Relaxed structures: P21/m HfS3(001) on P-3m1 Ge2Sb2Te5(0001)

4 cells of HfS3(001) on 5 of Ge2Sb2Te5(0001), with [010] along [1-100]; the film is strained by +4.1% and +2.3% in the plane and −1.5% along its normal. The learned potential PET-MAD placed the film on the substrate, for up to three pairs of terminations. DFT then relaxed up to 6 Å on each side of the interface, with the rest of the substrate held and the rest of the film rigid, and the same atoms of each slab alone.

The interface (20 Ge, 24 Hf, 72 S, 20 Sb and 50 Te atoms), relaxed in r2SCAN+rVV10:
186
Lattice="0 7.3495 0 -10.6082 -3.6748 0 0 0 71.68" pbc="T T F"
Te -8.483 -2.448 6.798
Te -10.605 1.227 6.798
Te -6.362 1.227 6.798
Te -2.118 1.227 6.798
Te -4.24 4.902 6.798
Sb -10.603 -3.671 8.504
Sb -8.481 0.004 8.504
Sb -4.238 0.004 8.504
Sb -6.359 3.679 8.504
Sb -2.116 3.679 8.504
Te -10.606 -1.223 10.52
Te -6.363 -1.223 10.52
Te -8.485 2.452 10.52
Te -4.241 2.452 10.52
Te -2.12 6.127 10.52
Ge -8.486 -2.45 12.18
Ge -6.365 1.225 12.18
Ge -2.122 1.225 12.18
Ge -4.243 4.9 12.18
Ge 0 4.9 12.18
Te -8.486 0 13.898
Te -4.243 0 13.898
Te 0 0 13.898
Te -6.365 3.675 13.898
Te -2.122 3.675 13.898
Ge -6.365 -1.225 15.617
Ge -8.486 2.45 15.617
Ge -4.243 2.45 15.617
Ge 0 2.45 15.617
Ge -2.122 6.125 15.617
Te -8.486 -2.45 17.276
Te -6.365 1.225 17.276
Te -2.122 1.225 17.276
Te -4.243 4.9 17.276
Te 0 4.9 17.276
Sb -8.486 0 19.306
Sb -4.243 0 19.306
Sb 0 0 19.306
Sb -6.365 3.675 19.306
Sb -2.122 3.675 19.306
Te -6.365 -1.225 21.008
Te -8.486 2.45 21.008
Te -4.243 2.45 21.008
Te 0 2.45 21.008
Te -2.122 6.125 21.008
Te -8.486 -2.45 24.119
Te -6.365 1.225 24.119
Te -2.122 1.225 24.119
Te -4.243 4.9 24.119
Te 0 4.9 24.119
Sb -8.486 0 25.821
Sb -4.243 0 25.821
Sb 0 0 25.821
Sb -6.365 3.675 25.821
Sb -2.122 3.675 25.821
Te -6.365 -1.225 27.851
Te -8.486 2.45 27.851
Te -4.243 2.45 27.851
Te 0 2.45 27.851
Te -2.122 6.125 27.851
Ge -8.486 -2.45 29.51
Ge -6.365 1.225 29.51
Ge -2.122 1.225 29.51
Ge -4.243 4.9 29.51
Ge 0 4.9 29.51
Te -8.486 0 31.229
Te -4.243 0 31.229
Te 0 0 31.229
Te -6.365 3.675 31.229
Te -2.122 3.675 31.229
Ge -6.365 -1.225 32.947
Ge -8.486 2.45 32.947
Ge -4.243 2.45 32.947
Ge 0 2.45 32.947
Ge -2.122 6.125 32.947
Te -8.486 -2.444 34.62
Te -6.37 1.232 34.62
Te -2.124 1.229 34.611
Te -4.254 4.905 34.619
Te -0.006 4.904 34.611
Sb -8.49 0.016 36.627
Sb -4.245 0.015 36.626
Sb -0.003 0.007 36.625
Sb -6.369 3.678 36.642
Sb -2.125 3.681 36.623
Te -6.37 -1.204 38.317
Te -8.505 2.465 38.344
Te -4.236 2.464 38.341
Te -0.007 2.461 38.319
Te -2.125 6.134 38.319
S -10.598 -3.1 41.59
S -10.596 0.605 41.593
S -7.373 0.59 41.593
S -5.293 0.585 41.592
S -2.07 0.608 41.594
S -7.373 4.271 41.593
S -5.293 4.27 41.591
S -2.068 4.252 41.591
Hf -6.333 -1.247 43.127
Hf -6.332 2.428 43.122
Hf -1.019 2.428 43.124
Hf -1.037 6.102 43.124
S -8.984 -1.248 43.981
S -3.681 -1.248 43.981
S -8.985 2.427 43.982
S -3.68 2.427 43.982
S -6.332 0.592 44.95
S -1.028 0.59 44.95
S -6.332 4.264 44.95
S -1.028 4.265 44.95
Hf -8.984 -3.087 45.808
Hf -8.984 0.588 45.808
Hf -3.68 0.588 45.808
Hf -3.68 4.263 45.808
S -7.946 -1.262 47.334
S -10.023 -1.228 47.337
S -4.719 -1.228 47.337
S -10.023 2.447 47.337
S -7.946 2.412 47.334
S -4.719 2.447 47.337
S -2.641 2.412 47.334
S -2.641 6.087 47.334
S -8.607 0.596 50.382
S -6.53 0.576 50.364
S -3.303 0.596 50.382
S -1.226 0.576 50.364
S -8.607 4.271 50.382
S -6.53 4.251 50.364
S -3.303 4.271 50.382
S -1.226 4.251 50.364
Hf -7.562 -1.25 51.902
Hf -7.562 2.424 51.902
Hf -2.258 2.424 51.902
Hf -2.258 6.099 51.902
S -10.212 -1.249 52.766
S -4.908 -1.249 52.766
S -10.212 2.426 52.766
S -4.908 2.426 52.766
S -7.558 0.587 53.726
S -2.254 0.587 53.726
S -7.558 4.262 53.726
S -2.254 4.262 53.726
Hf -10.211 -3.087 54.592
Hf -10.211 0.588 54.592
Hf -4.907 0.588 54.592
Hf -4.907 4.263 54.592
S -9.172 -1.262 56.118
S -3.868 -1.262 56.118
S -5.946 -1.228 56.121
S -9.172 2.412 56.118
S -5.946 2.447 56.121
S -3.868 2.412 56.118
S -0.642 2.447 56.121
S -0.642 6.121 56.121
S -7.756 0.576 59.148
S -2.452 0.576 59.148
S -7.756 4.251 59.148
S -2.452 4.251 59.148
S -9.833 -3.078 59.166
S -9.833 0.596 59.166
S -4.529 0.596 59.166
S -4.529 4.271 59.166
Hf -8.789 -1.25 60.686
Hf -8.789 2.424 60.686
Hf -3.485 2.424 60.686
Hf -3.485 6.099 60.686
S -6.132 -1.252 61.546
S -6.132 2.423 61.546
S -0.828 2.423 61.546
S -0.828 6.098 61.546
S -8.783 0.586 62.501
S -3.479 0.586 62.501
S -8.783 4.261 62.501
S -3.479 4.261 62.501
Hf -6.134 0.587 63.365
Hf -0.83 0.587 63.365
Hf -6.134 4.262 63.365
Hf -0.83 4.262 63.365
S -10.404 -1.26 64.898
S -5.1 -1.26 64.898
S -7.176 -1.242 64.89
S -10.404 2.415 64.898
S -7.176 2.433 64.89
S -5.1 2.415 64.898
S -1.872 2.433 64.89
S -1.872 6.108 64.89

The strained slab of P21/m HfS3(001) alone (24 Hf and 72 S atoms), relaxed in r2SCAN+rVV10:
96
Lattice="0 7.3495 0 -10.6082 -3.6748 0 0 0 38.4" pbc="T T F"
S -10.598 -3.094 7.541
S -10.598 0.581 7.541
S -7.375 0.586 7.546
S -5.294 0.581 7.543
S -2.071 0.586 7.544
S -7.375 4.261 7.546
S -5.294 4.256 7.543
S -2.071 4.261 7.544
Hf -6.333 -1.254 9.077
Hf -6.333 2.421 9.077
Hf -1.029 2.421 9.075
Hf -1.029 6.096 9.075
S -8.986 -1.254 9.937
S -3.681 -1.254 9.937
S -8.986 2.421 9.937
S -3.681 2.421 9.937
S -6.333 0.584 10.901
S -1.03 0.583 10.9
S -6.333 4.258 10.901
S -1.03 4.258 10.9
Hf -8.987 -3.093 11.761
Hf -8.987 0.582 11.761
Hf -3.683 0.582 11.761
Hf -3.683 4.257 11.761
S -7.948 -1.268 13.287
S -10.026 -1.234 13.29
S -4.722 -1.234 13.29
S -10.026 2.441 13.29
S -7.948 2.406 13.287
S -4.722 2.441 13.29
S -2.644 2.406 13.287
S -2.644 6.081 13.287
S -8.609 0.59 16.335
S -6.532 0.57 16.318
S -3.305 0.59 16.335
S -1.228 0.57 16.318
S -6.532 4.245 16.318
S -1.228 4.245 16.318
S -8.609 4.265 16.335
S -3.305 4.265 16.335
Hf -7.565 -1.256 17.855
Hf -7.565 2.418 17.855
Hf -2.26 2.418 17.855
Hf -2.26 6.093 17.855
S -10.215 -1.255 18.72
S -4.911 -1.255 18.72
S -10.215 2.42 18.72
S -4.911 2.42 18.72
S -7.56 0.581 19.679
S -2.256 0.581 19.679
S -7.56 4.256 19.679
S -2.256 4.256 19.679
Hf -10.214 -3.093 20.545
Hf -10.214 0.582 20.545
Hf -4.91 0.582 20.545
Hf -4.91 4.257 20.545
S -9.175 -1.268 22.071
S -3.871 -1.268 22.071
S -5.948 -1.234 22.074
S -9.175 2.406 22.071
S -5.948 2.441 22.074
S -3.871 2.406 22.071
S -0.644 2.441 22.074
S -0.644 6.115 22.074
S -9.836 -3.084 25.119
S -9.836 0.59 25.119
S -7.759 0.57 25.102
S -4.532 0.59 25.119
S -2.455 0.57 25.102
S -7.759 4.245 25.102
S -2.455 4.245 25.102
S -4.532 4.265 25.119
Hf -8.791 -1.256 26.639
Hf -8.791 2.418 26.639
Hf -3.487 2.418 26.639
Hf -3.487 6.093 26.639
S -6.135 -1.258 27.499
S -6.135 2.417 27.499
S -0.831 2.417 27.499
S -0.831 6.092 27.499
S -8.786 0.58 28.454
S -3.482 0.58 28.454
S -8.786 4.255 28.454
S -3.482 4.255 28.454
Hf -6.136 0.581 29.319
Hf -0.832 0.581 29.319
Hf -6.136 4.256 29.319
Hf -0.832 4.256 29.319
S -7.179 -1.248 30.843
S -7.179 2.427 30.843
S -1.875 2.427 30.843
S -1.875 6.102 30.843
S -10.406 -1.266 30.852
S -5.102 -1.266 30.852
S -10.406 2.409 30.852
S -5.102 2.409 30.852
